Relaxed structures from a DFT study of H at the coincidence interface of Mo(001) with TiN(001)

They can include metastable forms and reference structures, such as a clean host or a free molecule. Learned potentials proposed many of the starting structures, and made any amorphous part.

A periodic cell (HMo74N36Ti36), relaxed in r2SCAN with the first 26 atoms held:
147
Lattice="6.3013 6.3013 0 -6.3013 6.3013 0 -0.3913 -0.3913 23.6406" pbc="T T T"
Ti 0.128 2.231 19.224
N -2.032 6.373 19.151
Ti 2.118 4.221 19.257
N -4.114 4.291 19.339
Ti 0.077 6.375 19.267
Ti -2.03 8.482 19.267
Ti 2.101 8.51 19.252
Ti 0.106 10.506 19.252
Ti -2.035 4.213 19.351
N 0.045 4.298 19.352
N 4.235 4.281 19.358
N 2.178 6.338 19.358
Ti -4.191 6.37 19.351
Ti 4.269 6.372 19.354
N 0.043 8.448 19.354
N -4.107 8.45 19.352
N 0.029 0.049 19.465
N -2.054 2.132 19.465
Mo -3.588 4.816 21.495
Mo -0.289 4.812 21.5
Mo 2.977 5.08 21.509
Mo -3.592 8.115 21.5
Mo -0.277 8.128 21.508
Mo -0.518 1.585 21.584
Mo 3.044 7.966 21.555
Mo -0.438 11.449 21.555
Mo 0.068 2.171 0.985
Mo -3.089 5.319 0.972
Mo 0.054 5.322 0.967
Mo 3.194 5.297 0.974
Mo -3.082 8.46 0.97
Mo 0.048 8.454 0.969
Mo 3.19 8.47 0.99
Mo 0.064 11.597 0.99
Mo -1.521 3.746 2.519
Mo 1.632 3.738 2.51
Mo -4.663 6.885 2.52
Mo -1.519 6.888 2.502
Mo 1.624 6.886 2.516
Mo -1.521 10.03 2.519
Mo 1.63 10.037 2.528
Mo 4.78 6.885 2.568
Mo 0.056 2.165 4.108
Mo -3.096 5.311 4.122
Mo 0.056 5.321 4.114
Mo 3.205 5.309 4.123
Mo -3.088 8.461 4.123
Mo 0.054 8.463 4.13
Mo 3.197 8.463 4.13
Mo 0.055 11.604 4.13
Mo -1.531 3.744 5.659
Mo 1.643 3.744 5.65
Mo -4.669 6.881 5.659
Mo -1.526 6.889 5.68
Mo 1.639 6.889 5.674
Mo 4.771 6.878 5.677
Mo -1.523 10.043 5.692
Mo 1.63 10.041 5.691
Mo 0.054 2.157 7.178
Mo 0.065 5.347 7.219
Mo -3.108 5.321 7.267
Mo 3.211 5.311 7.273
Mo -3.067 8.474 7.278
Mo 0.051 8.457 7.251
Mo 3.167 8.466 7.277
Mo 0.055 11.574 7.281
Mo -1.41 3.599 8.738
Mo 1.506 3.619 8.735
Mo -4.792 7.015 8.734
Mo 4.9 7.012 8.739
Mo 1.747 6.81 8.84
Mo -1.643 6.821 8.863
Mo -1.609 10.125 8.871
Mo 1.722 10.135 8.866
H -0.444 5.279 9.046
Mo 0.076 8.472 10.01
Mo 0.059 2.142 10.55
Mo -2.732 8.469 10.624
Mo 2.824 8.452 10.631
Mo 0.055 11.27 10.597
Mo 0.081 5.833 10.801
Mo -2.166 4.387 11.013
Mo 2.264 4.408 11.004
Mo -4.006 6.226 10.995
Mo 4.12 6.233 11.003
Ti 0.063 8.464 12.586
N -2.059 8.463 12.827
N 0.056 10.578 12.844
N 0.055 2.152 12.892
N 0.062 6.359 12.875
N 2.175 8.459 12.854
Ti 0.057 0.11 12.976
Ti -1.988 2.158 12.985
Ti 2.101 2.163 12.984
Ti -4.203 4.199 13.001
Ti 0.059 4.194 13.005
N -2.044 4.261 13.03
N 2.161 4.261 13.035
N -4.141 6.358 13.019
Ti -2 6.423 13.008
Ti 2.121 6.422 13.026
N 4.258 6.359 13.033
Ti -1.983 10.505 13.002
Ti -2.043 4.253 15.05
Ti -4.151 6.361 15.05
N -2.046 6.36 15.048
Ti 0.061 6.388 15.036
Ti -2.017 8.469 15.049
N 0.06 8.465 15.03
N -2.053 2.159 15.092
Ti 0.059 2.161 15.123
N -4.141 4.264 15.071
N 0.057 4.273 15.087
Ti 2.157 4.253 15.07
N 4.261 4.266 15.07
N -6.243 6.351 15.09
N 2.164 6.362 15.081
Ti 4.268 6.363 15.072
N -4.131 8.459 15.078
Ti 2.134 8.468 15.08
Ti 0.058 10.537 15.076
Ti 0.041 0.056 17.248
Ti -2.046 2.143 17.248
N 0.057 2.16 17.192
N -2.044 4.25 17.209
Ti -4.125 4.279 17.184
Ti 0.038 4.283 17.199
N 2.16 4.262 17.188
Ti 4.261 4.287 17.2
N -4.155 6.36 17.209
Ti -2.05 6.355 17.187
N 0.065 6.365 17.182
Ti 2.185 6.363 17.202
N 4.263 6.366 17.229
Ti -4.123 8.442 17.198
Ti 0.046 8.45 17.202
N -2.04 8.47 17.182
N 2.159 8.464 17.187
N 0.059 10.563 17.184
Mo -1.914 6.494 22.943
Mo 1.242 3.345 22.986
Mo -1.91 3.368 23.024
Mo -5.039 6.497 23.023
Mo 1.221 6.498 22.984
Mo -1.907 9.629 22.985
Mo 1.232 9.637 22.996
Mo 4.383 6.488 23.173

A slab (HMo74N36Ti36), relaxed in r2SCAN with the first 26 atoms held:
147
Lattice="6.3013 6.3013 0 -6.3013 6.3013 0 0 0 35.49" pbc="T T F"
Ti 0.128 2.231 12.841
N -2.032 6.373 12.768
Ti 2.118 4.221 12.874
Ti 0.077 6.375 12.884
Ti -2.03 8.482 12.884
Ti 2.101 8.51 12.869
Ti 0.106 10.506 12.869
Ti -2.035 4.213 12.968
N -4.114 4.291 12.956
N 0.045 4.298 12.969
N 4.235 4.281 12.975
N 2.178 6.338 12.975
Ti -4.191 6.37 12.968
Ti 4.269 6.372 12.971
N 0.043 8.448 12.971
N -4.107 8.45 12.969
N 0.029 0.049 13.082
N -2.054 2.132 13.082
Mo -3.588 4.816 15.112
Mo -0.289 4.812 15.117
Mo 2.977 5.08 15.126
Mo -3.592 8.115 15.117
Mo -0.277 8.128 15.126
Mo -0.518 1.585 15.201
Mo 3.044 7.966 15.172
Mo -0.438 11.449 15.172
N 0.052 2.156 6.526
N -2.043 4.259 6.495
N 2.16 4.264 6.509
N -4.146 6.362 6.495
N 0.057 6.362 6.499
N 4.257 6.362 6.512
N -2.044 8.463 6.498
N 2.162 8.458 6.517
N 0.053 10.567 6.518
Ti 0.056 0.06 6.684
Ti -2.044 2.161 6.684
Ti 2.157 2.158 6.675
Ti -4.143 4.263 6.677
Ti 0.055 4.263 6.675
Ti 4.256 4.261 6.679
Ti -2.045 6.361 6.652
Ti 2.158 6.36 6.679
Ti 0.056 8.46 6.673
N -2.045 6.361 8.646
N 0.056 0.06 8.691
N -2.043 2.16 8.691
Ti 0.06 2.164 8.717
N 2.158 2.157 8.674
N -4.142 4.264 8.68
Ti -2.045 4.257 8.668
N 0.053 4.263 8.674
Ti 2.15 4.254 8.69
N 4.258 4.261 8.679
Ti -4.149 6.361 8.668
Ti 0.06 6.362 8.676
N 2.157 6.363 8.679
Ti 4.259 6.363 8.692
Ti -2.043 8.465 8.677
N 0.055 8.46 8.669
Ti 2.151 8.468 8.702
Ti 0.062 10.557 8.701
Ti 0.039 0.058 10.831
Ti -2.046 2.144 10.833
N 0.057 2.162 10.809
N -2.043 4.249 10.832
Ti -4.121 4.285 10.791
Ti 0.037 4.279 10.782
N 2.155 4.259 10.808
Ti 4.254 4.294 10.809
Ti -2.057 6.348 10.799
N -4.156 6.362 10.831
N 0.064 6.363 10.81
Ti 2.19 6.358 10.807
Ti -4.126 8.443 10.782
N -2.042 8.47 10.81
Ti 0.046 8.452 10.769
N 2.158 8.463 10.813
N 0.058 10.563 10.813
N 4.263 6.367 10.853
Mo 1.243 3.348 16.613
Mo -1.912 6.491 16.563
Mo 1.226 6.499 16.614
Mo -1.905 9.629 16.61
Mo 1.232 9.637 16.625
Mo -1.908 3.366 16.652
Mo -5.039 6.496 16.651
Mo 4.384 6.487 16.807
Mo -3.479 4.925 18.235
Mo -0.337 4.931 18.231
Mo 2.803 4.908 18.233
Mo -3.474 8.069 18.231
Mo -0.342 8.062 18.227
Mo 2.796 8.079 18.247
Mo -0.326 11.202 18.25
Mo -0.324 1.779 18.258
Mo 1.241 3.345 19.791
Mo -1.909 3.353 19.802
Mo -5.053 6.493 19.798
Mo -1.911 6.496 19.767
Mo 1.232 6.492 19.797
Mo -1.913 9.638 19.788
Mo 1.24 9.645 19.806
Mo 4.391 6.493 19.854
Mo -0.334 1.77 21.393
Mo -3.483 4.919 21.387
Mo -0.336 4.922 21.385
Mo 2.813 4.918 21.384
Mo -3.484 8.07 21.384
Mo -0.339 8.068 21.373
Mo 2.816 8.071 21.382
Mo -0.333 11.218 21.39
Mo 1.238 3.346 22.94
Mo -5.059 6.493 22.942
Mo -1.907 6.493 22.946
Mo -1.914 3.344 22.956
Mo 1.241 6.497 22.978
Mo 4.392 6.493 22.977
Mo -1.911 9.647 22.956
Mo 1.241 9.643 22.98
Mo -0.352 1.758 24.524
Mo -3.479 4.906 24.548
Mo -0.341 4.935 24.547
Mo 2.812 4.932 24.527
Mo -3.463 8.08 24.523
Mo -0.325 8.075 24.501
Mo 2.804 8.064 24.503
Mo -0.332 11.205 24.529
Mo -1.926 3.313 26.123
Mo 1.244 3.345 26.061
Mo -5.062 6.493 26.061
Mo -1.894 6.527 26.12
Mo 4.368 6.489 26.146
Mo -1.886 9.651 26.14
Mo 1.226 6.513 26.181
Mo 1.255 9.627 26.182
Mo 2.908 8.027 27.512
Mo -0.436 8.115 27.512
Mo -0.248 1.76 27.634
Mo 2.687 4.832 27.591
Mo -3.565 8.081 27.633
Mo -0.206 11.303 27.593
Mo -0.371 4.819 27.674
Mo -3.447 5.023 27.675
H -1.908 4.924 28.755
Mo 1.182 3.355 28.99
Mo -5 6.486 28.988

A slab (HMo74N36Ti36), relaxed in r2SCAN with the first 26 atoms held:
147
Lattice="6.3013 6.3013 0 -6.3013 6.3013 0 0 0 35.49" pbc="T T F"
Ti 0.128 2.231 12.841
N -2.032 6.373 12.768
Ti 2.118 4.221 12.874
Ti 0.077 6.375 12.884
Ti -2.03 8.482 12.884
Ti 2.101 8.51 12.869
Ti 0.106 10.506 12.869
Ti -2.035 4.213 12.968
N -4.114 4.291 12.956
N 0.045 4.298 12.969
N 4.235 4.281 12.975
N 2.178 6.338 12.975
Ti -4.191 6.37 12.968
Ti 4.269 6.372 12.971
N 0.043 8.448 12.971
N -4.107 8.45 12.969
N 0.029 0.049 13.082
N -2.054 2.132 13.082
Mo -3.588 4.816 15.112
Mo -0.289 4.812 15.117
Mo 2.977 5.08 15.126
Mo -3.592 8.115 15.117
Mo -0.277 8.128 15.126
Mo -0.518 1.585 15.201
Mo 3.044 7.966 15.172
Mo -0.438 11.449 15.172
N 0.052 2.156 6.526
N -2.043 4.259 6.495
N 2.16 4.264 6.509
N -4.146 6.362 6.495
N 0.057 6.361 6.499
N 4.257 6.361 6.512
N -2.044 8.463 6.498
N 2.162 8.458 6.517
N 0.053 10.567 6.517
Ti 0.056 0.059 6.684
Ti -2.044 2.161 6.684
Ti 2.158 2.158 6.675
Ti -4.143 4.262 6.677
Ti 0.055 4.262 6.675
Ti 4.256 4.261 6.679
Ti -2.044 6.361 6.652
Ti 2.158 6.36 6.679
Ti 0.056 8.46 6.673
N -2.045 6.361 8.646
N 0.056 0.06 8.691
N -2.043 2.16 8.691
Ti 0.06 2.164 8.717
N 2.158 2.157 8.674
N -4.142 4.264 8.68
Ti -2.045 4.257 8.668
N 0.053 4.262 8.674
Ti 2.15 4.254 8.69
N 4.258 4.261 8.679
Ti -4.149 6.361 8.668
Ti 0.061 6.362 8.676
N 2.157 6.362 8.679
Ti 4.259 6.363 8.692
Ti -2.043 8.465 8.676
N 0.055 8.46 8.669
Ti 2.152 8.468 8.702
Ti 0.062 10.557 8.701
Ti 0.039 0.058 10.831
Ti -2.046 2.143 10.833
N 0.057 2.161 10.809
N -2.043 4.249 10.832
Ti -4.121 4.285 10.791
Ti 0.038 4.279 10.782
N 2.155 4.259 10.808
Ti 4.254 4.294 10.809
Ti -2.057 6.348 10.799
N -4.156 6.362 10.831
N 0.064 6.363 10.81
Ti 2.19 6.358 10.807
Ti -4.126 8.443 10.782
N -2.042 8.47 10.811
Ti 0.046 8.452 10.769
N 2.159 8.463 10.813
N 0.058 10.563 10.813
N 4.263 6.367 10.853
Mo 1.243 3.347 16.614
Mo -1.912 6.491 16.564
Mo 1.225 6.498 16.614
Mo -1.906 9.628 16.611
Mo 1.232 9.637 16.625
Mo -1.909 3.366 16.652
Mo -5.039 6.496 16.652
Mo 4.384 6.487 16.807
Mo -3.479 4.925 18.234
Mo -0.336 4.93 18.229
Mo 2.803 4.906 18.233
Mo -3.473 8.068 18.231
Mo -0.342 8.062 18.227
Mo 2.797 8.078 18.247
Mo -0.326 11.201 18.25
Mo -0.323 1.778 18.258
Mo 1.24 3.344 19.794
Mo -1.91 3.352 19.804
Mo -5.054 6.492 19.8
Mo -1.912 6.496 19.768
Mo 1.231 6.491 19.797
Mo -1.914 9.637 19.788
Mo 1.239 9.644 19.806
Mo 4.39 6.493 19.856
Mo -0.333 1.77 21.393
Mo -3.483 4.916 21.381
Mo -0.335 4.919 21.379
Mo 2.812 4.914 21.386
Mo -3.483 8.066 21.383
Mo -0.339 8.067 21.374
Mo 2.816 8.068 21.383
Mo -0.333 11.217 21.39
Mo 1.238 3.347 22.947
Mo -5.063 6.492 22.945
Mo -1.909 6.492 22.946
Mo -1.913 3.341 22.959
Mo 1.242 6.496 22.978
Mo 4.389 6.493 22.977
Mo -1.913 9.646 22.956
Mo 1.238 9.639 22.976
Mo -0.354 1.768 24.528
Mo -3.482 4.903 24.523
Mo -0.336 4.934 24.523
Mo 2.817 4.937 24.528
Mo -3.466 8.07 24.526
Mo -0.325 8.066 24.514
Mo 2.803 8.068 24.51
Mo -0.342 11.204 24.529
Mo -1.924 3.337 26.138
Mo 1.247 3.358 26.085
Mo -5.062 6.482 26.065
Mo -1.892 6.508 26.14
Mo 4.368 6.503 26.141
Mo -1.897 9.64 26.135
Mo 1.241 6.503 26.18
Mo 1.239 9.626 26.173
Mo -0.48 8.116 27.537
Mo 2.939 8.07 27.518
Mo 2.734 4.779 27.605
Mo -0.297 4.868 27.641
Mo -3.545 4.981 27.585
Mo -3.499 7.98 27.627
Mo -0.257 11.328 27.589
Mo -0.238 1.786 27.655
Mo 1.141 3.359 29.003
Mo -5.003 6.506 28.992
H 0.059 4.828 29.523

A slab (HMo74N36Ti36), relaxed in r2SCAN with the first 26 atoms held:
147
Lattice="6.3013 6.3013 0 -6.3013 6.3013 0 0 0 35.49" pbc="T T F"
Ti 0.128 2.231 12.841
N -2.032 6.373 12.768
Ti 2.118 4.221 12.874
Ti 0.077 6.375 12.884
Ti -2.03 8.482 12.884
Ti 2.101 8.51 12.869
Ti 0.106 10.506 12.869
Ti -2.035 4.213 12.968
N -4.114 4.291 12.956
N 0.045 4.298 12.969
N 4.235 4.281 12.975
N 2.178 6.338 12.975
Ti -4.191 6.37 12.968
Ti 4.269 6.372 12.971
N 0.043 8.448 12.971
N -4.107 8.45 12.969
N 0.029 0.049 13.082
N -2.054 2.132 13.082
Mo -3.588 4.816 15.112
Mo -0.289 4.812 15.117
Mo 2.977 5.08 15.126
Mo -3.592 8.115 15.117
Mo -0.277 8.128 15.126
Mo -0.518 1.585 15.201
Mo 3.044 7.966 15.172
Mo -0.438 11.449 15.172
N 0.052 2.156 6.526
N -2.043 4.259 6.495
N 2.16 4.264 6.509
N -4.146 6.362 6.495
N 0.057 6.362 6.499
N 4.258 6.361 6.512
N -2.044 8.463 6.499
N 2.162 8.458 6.517
N 0.053 10.567 6.517
Ti 0.056 0.059 6.684
Ti -2.045 2.161 6.684
Ti 2.157 2.158 6.675
Ti -4.143 4.262 6.677
Ti 0.055 4.262 6.675
Ti 4.256 4.261 6.679
Ti -2.045 6.361 6.652
Ti 2.158 6.36 6.679
Ti 0.055 8.46 6.673
N -2.045 6.36 8.646
N 0.056 0.06 8.691
N -2.043 2.16 8.691
Ti 0.06 2.164 8.717
N 2.158 2.157 8.674
N -4.142 4.264 8.68
Ti -2.045 4.257 8.668
N 0.053 4.262 8.674
Ti 2.15 4.254 8.69
N 4.258 4.261 8.679
Ti -4.149 6.361 8.668
Ti 0.061 6.362 8.676
N 2.157 6.363 8.679
Ti 4.259 6.363 8.692
Ti -2.043 8.465 8.676
N 0.055 8.46 8.669
Ti 2.151 8.468 8.702
Ti 0.062 10.557 8.701
Ti 0.039 0.058 10.831
Ti -2.046 2.143 10.833
N 0.057 2.161 10.809
N -2.044 4.249 10.832
Ti -4.121 4.285 10.79
Ti 0.038 4.279 10.782
N 2.155 4.259 10.808
Ti 4.254 4.294 10.809
Ti -2.057 6.348 10.799
N -4.156 6.362 10.831
N 0.064 6.363 10.81
Ti 2.19 6.358 10.807
Ti -4.126 8.443 10.782
N -2.042 8.47 10.81
Ti 0.046 8.452 10.769
N 2.158 8.463 10.813
N 0.058 10.563 10.813
N 4.263 6.367 10.853
Mo 1.239 3.344 16.613
Mo -1.914 6.488 16.563
Mo 1.222 6.496 16.613
Mo -1.909 9.625 16.609
Mo 1.23 9.635 16.624
Mo -1.911 3.363 16.652
Mo -5.041 6.493 16.652
Mo 4.382 6.484 16.805
Mo -3.484 4.918 18.234
Mo -0.34 4.924 18.23
Mo 2.799 4.9 18.232
Mo -3.478 8.061 18.231
Mo -0.346 8.055 18.228
Mo 2.792 8.072 18.247
Mo -0.33 11.195 18.25
Mo -0.328 1.773 18.258
Mo -1.915 3.344 19.803
Mo 1.235 3.335 19.79
Mo -5.059 6.483 19.799
Mo -1.917 6.486 19.767
Mo 1.226 6.482 19.796
Mo -1.919 9.627 19.787
Mo 1.233 9.634 19.805
Mo 4.385 6.484 19.852
Mo -0.343 1.758 21.392
Mo -3.491 4.906 21.38
Mo -0.342 4.909 21.383
Mo 2.808 4.903 21.384
Mo -3.491 8.056 21.385
Mo -0.345 8.055 21.378
Mo 2.809 8.058 21.384
Mo -0.341 11.206 21.39
Mo 1.231 3.334 22.939
Mo -5.072 6.478 22.944
Mo -1.916 6.478 22.945
Mo -1.921 3.327 22.958
Mo 1.232 6.483 22.977
Mo 4.378 6.479 22.973
Mo -1.92 9.631 22.952
Mo 1.23 9.627 22.98
Mo -0.365 1.756 24.529
Mo -3.499 4.889 24.515
Mo -0.341 4.915 24.543
Mo 2.821 4.911 24.521
Mo -3.479 8.057 24.526
Mo -0.337 8.057 24.525
Mo 2.798 8.054 24.509
Mo -0.354 11.181 24.53
Mo -1.937 3.329 26.144
Mo 1.246 3.328 26.062
Mo -5.081 6.463 26.06
Mo -1.923 6.486 26.11
Mo 4.36 6.488 26.137
Mo -1.915 9.623 26.137
Mo 1.229 6.482 26.155
Mo 1.236 9.613 26.176
Mo 2.95 8.104 27.521
Mo -0.271 1.781 27.645
Mo 2.756 4.783 27.582
Mo -3.579 4.965 27.587
Mo -0.445 7.897 27.572
Mo -3.577 8.036 27.639
Mo -0.296 11.301 27.589
Mo -0.281 4.914 27.695
H -0.471 6.427 28.789
Mo 1.193 3.353 28.981
Mo -5.071 6.47 28.972

A slab (HMo74N36Ti36), relaxed in r2SCAN with the first 26 atoms held:
147
Lattice="6.3013 6.3013 0 -6.3013 6.3013 0 0 0 35.49" pbc="T T F"
Ti 0.128 2.231 12.841
N -2.032 6.373 12.768
Ti 2.118 4.221 12.874
Ti 0.077 6.375 12.884
Ti -2.03 8.482 12.884
Ti 2.101 8.51 12.869
Ti 0.106 10.506 12.869
Ti -2.035 4.213 12.968
N -4.114 4.291 12.956
N 0.045 4.298 12.969
N 4.235 4.281 12.975
N 2.178 6.338 12.975
Ti -4.191 6.37 12.968
Ti 4.269 6.372 12.971
N 0.043 8.448 12.971
N -4.107 8.45 12.969
N 0.029 0.049 13.082
N -2.054 2.132 13.082
Mo -3.588 4.816 15.112
Mo -0.289 4.812 15.117
Mo 2.977 5.08 15.126
Mo -3.592 8.115 15.117
Mo -0.277 8.128 15.126
Mo -0.518 1.585 15.201
Mo 3.044 7.966 15.172
Mo -0.438 11.449 15.172
N 0.052 2.156 6.526
N -2.043 4.259 6.495
N 2.16 4.264 6.509
N -4.146 6.362 6.495
N 0.057 6.362 6.499
N 4.257 6.362 6.512
N -2.044 8.463 6.499
N 2.162 8.458 6.517
N 0.053 10.567 6.518
Ti 0.056 0.06 6.684
Ti -2.044 2.161 6.684
Ti 2.158 2.158 6.675
Ti -4.143 4.262 6.677
Ti 0.055 4.262 6.675
Ti 4.256 4.261 6.679
Ti -2.044 6.361 6.652
Ti 2.158 6.36 6.679
Ti 0.056 8.46 6.673
N -2.045 6.361 8.646
N 0.056 0.06 8.691
N -2.043 2.16 8.691
Ti 0.06 2.164 8.717
N 2.158 2.157 8.674
N -4.142 4.264 8.68
Ti -2.045 4.257 8.668
N 0.053 4.262 8.674
Ti 2.15 4.254 8.69
N 4.259 4.261 8.679
Ti -4.149 6.361 8.668
Ti 0.061 6.362 8.676
N 2.158 6.363 8.679
Ti 4.259 6.363 8.692
Ti -2.043 8.465 8.676
N 0.055 8.46 8.669
Ti 2.152 8.468 8.702
Ti 0.062 10.557 8.701
Ti 0.039 0.058 10.831
Ti -2.046 2.143 10.833
N 0.057 2.161 10.809
N -2.043 4.249 10.832
Ti -4.12 4.285 10.791
Ti 0.038 4.279 10.782
N 2.155 4.259 10.808
Ti 4.254 4.294 10.808
Ti -2.057 6.348 10.799
N -4.156 6.362 10.831
N 0.064 6.363 10.81
Ti 2.19 6.358 10.807
Ti -4.126 8.443 10.782
N -2.042 8.47 10.81
Ti 0.046 8.452 10.77
N 2.158 8.463 10.813
N 0.058 10.563 10.813
N 4.263 6.367 10.853
Mo 1.239 3.349 16.614
Mo -1.916 6.493 16.565
Mo 1.221 6.5 16.615
Mo -1.909 9.63 16.611
Mo 1.229 9.639 16.625
Mo -1.912 3.368 16.652
Mo -5.042 6.498 16.653
Mo 4.38 6.489 16.807
Mo -3.486 4.928 18.234
Mo -0.343 4.935 18.23
Mo 2.796 4.911 18.233
Mo -3.48 8.072 18.231
Mo -0.349 8.066 18.227
Mo 2.79 8.082 18.246
Mo -0.33 1.783 18.258
Mo -0.332 11.205 18.25
Mo 1.232 3.349 19.794
Mo -1.919 3.357 19.803
Mo -5.062 6.498 19.801
Mo -1.92 6.5 19.77
Mo 1.223 6.497 19.798
Mo -1.923 9.642 19.788
Mo 1.23 9.649 19.806
Mo 4.382 6.498 19.855
Mo -0.346 1.776 21.393
Mo -3.496 4.925 21.381
Mo -0.346 4.926 21.381
Mo 2.801 4.923 21.386
Mo -3.495 8.075 21.384
Mo -0.351 8.075 21.373
Mo 2.804 8.077 21.383
Mo -0.345 11.224 21.39
Mo 1.227 3.355 22.946
Mo -5.076 6.501 22.947
Mo -1.923 6.501 22.95
Mo -1.924 3.351 22.959
Mo 1.228 6.505 22.981
Mo 4.377 6.502 22.975
Mo 1.226 9.648 22.976
Mo -1.925 9.654 22.954
Mo -0.369 1.781 24.53
Mo -3.495 4.915 24.525
Mo -0.353 4.945 24.529
Mo 2.801 4.941 24.527
Mo -3.478 8.079 24.531
Mo -0.341 8.081 24.507
Mo 2.79 8.082 24.508
Mo -0.354 11.214 24.525
Mo -1.941 3.341 26.14
Mo 1.226 3.374 26.076
Mo -5.076 6.491 26.068
Mo -1.906 6.519 26.142
Mo 4.352 6.518 26.147
Mo -1.912 9.641 26.137
Mo 1.223 6.527 26.168
Mo 1.225 9.642 26.174
Mo -0.489 8.101 27.528
Mo 2.925 8.103 27.525
Mo 2.727 4.849 27.611
Mo -0.283 4.859 27.612
Mo -3.552 5.015 27.581
Mo -0.297 11.317 27.582
Mo -0.265 1.75 27.655
Mo -3.583 8.045 27.656
Mo 1.221 3.303 29.003
H 1.209 5.204 29.018
Mo -5.076 6.487 29.002

A slab (HMo74N36Ti36), relaxed in r2SCAN with the first 26 atoms held:
147
Lattice="6.3013 6.3013 0 -6.3013 6.3013 0 0 0 35.49" pbc="T T F"
Ti 0.128 2.231 12.841
N -2.032 6.373 12.768
Ti 2.118 4.221 12.874
Ti 0.077 6.375 12.884
Ti -2.03 8.482 12.884
Ti 2.101 8.51 12.869
Ti 0.106 10.506 12.869
Ti -2.035 4.213 12.968
N -4.114 4.291 12.956
N 0.045 4.298 12.969
N 4.235 4.281 12.975
N 2.178 6.338 12.975
Ti -4.191 6.37 12.968
Ti 4.269 6.372 12.971
N 0.043 8.448 12.971
N -4.107 8.45 12.969
N 0.029 0.049 13.082
N -2.054 2.132 13.082
Mo -3.588 4.816 15.112
Mo -0.289 4.812 15.117
Mo 2.977 5.08 15.126
Mo -3.592 8.115 15.117
Mo -0.277 8.128 15.126
Mo -0.518 1.585 15.201
Mo 3.044 7.966 15.172
Mo -0.438 11.449 15.172
N 0.052 2.156 6.526
N -2.043 4.259 6.495
N 2.16 4.264 6.509
N -4.146 6.362 6.495
N 0.057 6.362 6.499
N 4.257 6.362 6.512
N -2.044 8.463 6.498
N 2.162 8.458 6.517
N 0.053 10.567 6.517
Ti 0.056 0.059 6.684
Ti -2.044 2.161 6.684
Ti 2.157 2.158 6.675
Ti -4.143 4.262 6.677
Ti 0.055 4.262 6.675
Ti 4.256 4.261 6.679
Ti -2.045 6.361 6.652
Ti 2.158 6.36 6.679
Ti 0.056 8.46 6.673
N -2.045 6.361 8.646
N 0.056 0.06 8.691
N -2.043 2.16 8.691
Ti 0.06 2.164 8.717
N 2.158 2.157 8.674
N -4.142 4.264 8.68
Ti -2.045 4.257 8.668
N 0.053 4.262 8.674
Ti 2.15 4.254 8.69
N 4.258 4.261 8.679
Ti -4.149 6.361 8.668
Ti 0.061 6.362 8.676
N 2.157 6.363 8.679
Ti 4.259 6.363 8.692
Ti -2.043 8.465 8.676
N 0.055 8.46 8.669
Ti 2.152 8.468 8.702
Ti 0.062 10.557 8.701
Ti 0.039 0.058 10.831
Ti -2.046 2.144 10.833
N 0.057 2.161 10.809
N -2.043 4.249 10.831
Ti -4.121 4.285 10.791
Ti 0.037 4.279 10.782
N 2.155 4.259 10.808
Ti 4.254 4.294 10.809
Ti -2.057 6.348 10.799
N -4.156 6.362 10.831
N 0.064 6.363 10.81
Ti 2.19 6.358 10.807
Ti -4.126 8.443 10.782
N -2.042 8.47 10.81
Ti 0.046 8.452 10.769
N 2.158 8.463 10.813
N 0.058 10.563 10.813
N 4.263 6.367 10.853
Mo 1.239 3.348 16.614
Mo -1.915 6.492 16.565
Mo 1.222 6.499 16.614
Mo -1.909 9.629 16.611
Mo 1.229 9.638 16.626
Mo -1.912 3.367 16.652
Mo -5.041 6.497 16.652
Mo 4.381 6.488 16.807
Mo -3.484 4.926 18.235
Mo -0.342 4.932 18.229
Mo 2.798 4.909 18.232
Mo -3.479 8.069 18.231
Mo -0.347 8.062 18.227
Mo 2.792 8.08 18.247
Mo -0.331 11.203 18.25
Mo -0.329 1.78 18.259
Mo 1.234 3.346 19.793
Mo -1.917 3.354 19.805
Mo -5.061 6.495 19.799
Mo -1.919 6.496 19.769
Mo 1.225 6.493 19.796
Mo -1.92 9.638 19.787
Mo 1.233 9.645 19.807
Mo 4.384 6.494 19.855
Mo -0.343 1.772 21.395
Mo -3.493 4.92 21.386
Mo -0.345 4.921 21.38
Mo 2.805 4.919 21.384
Mo -3.492 8.07 21.383
Mo -0.347 8.069 21.375
Mo 2.807 8.072 21.385
Mo -0.342 11.219 21.39
Mo 1.229 3.347 22.942
Mo -5.07 6.493 22.944
Mo -1.924 3.343 22.969
Mo -1.919 6.494 22.951
Mo 1.233 6.498 22.978
Mo 4.382 6.495 22.976
Mo -1.92 9.646 22.952
Mo 1.229 9.642 22.981
Mo -0.362 1.77 24.529
Mo -3.496 4.906 24.54
Mo -0.348 4.936 24.523
Mo 2.809 4.934 24.523
Mo -3.471 8.068 24.529
Mo -0.338 8.069 24.508
Mo 2.793 8.07 24.516
Mo -0.352 11.208 24.526
Mo -1.929 3.337 26.142
Mo 1.24 3.358 26.062
Mo -5.087 6.492 26.062
Mo -1.905 6.505 26.139
Mo 4.357 6.501 26.147
Mo -1.9 9.636 26.132
Mo 1.217 6.504 26.173
Mo 1.224 9.63 26.171
Mo -0.489 8.058 27.526
Mo 2.917 8.086 27.538
Mo -0.236 1.775 27.642
Mo 2.743 4.831 27.592
Mo -0.254 4.856 27.584
Mo -3.562 5 27.64
Mo -0.277 11.32 27.587
Mo -3.57 8.06 27.651
H -2.506 3.45 28.15
Mo 1.244 3.365 28.985
Mo -5.055 6.477 28.992
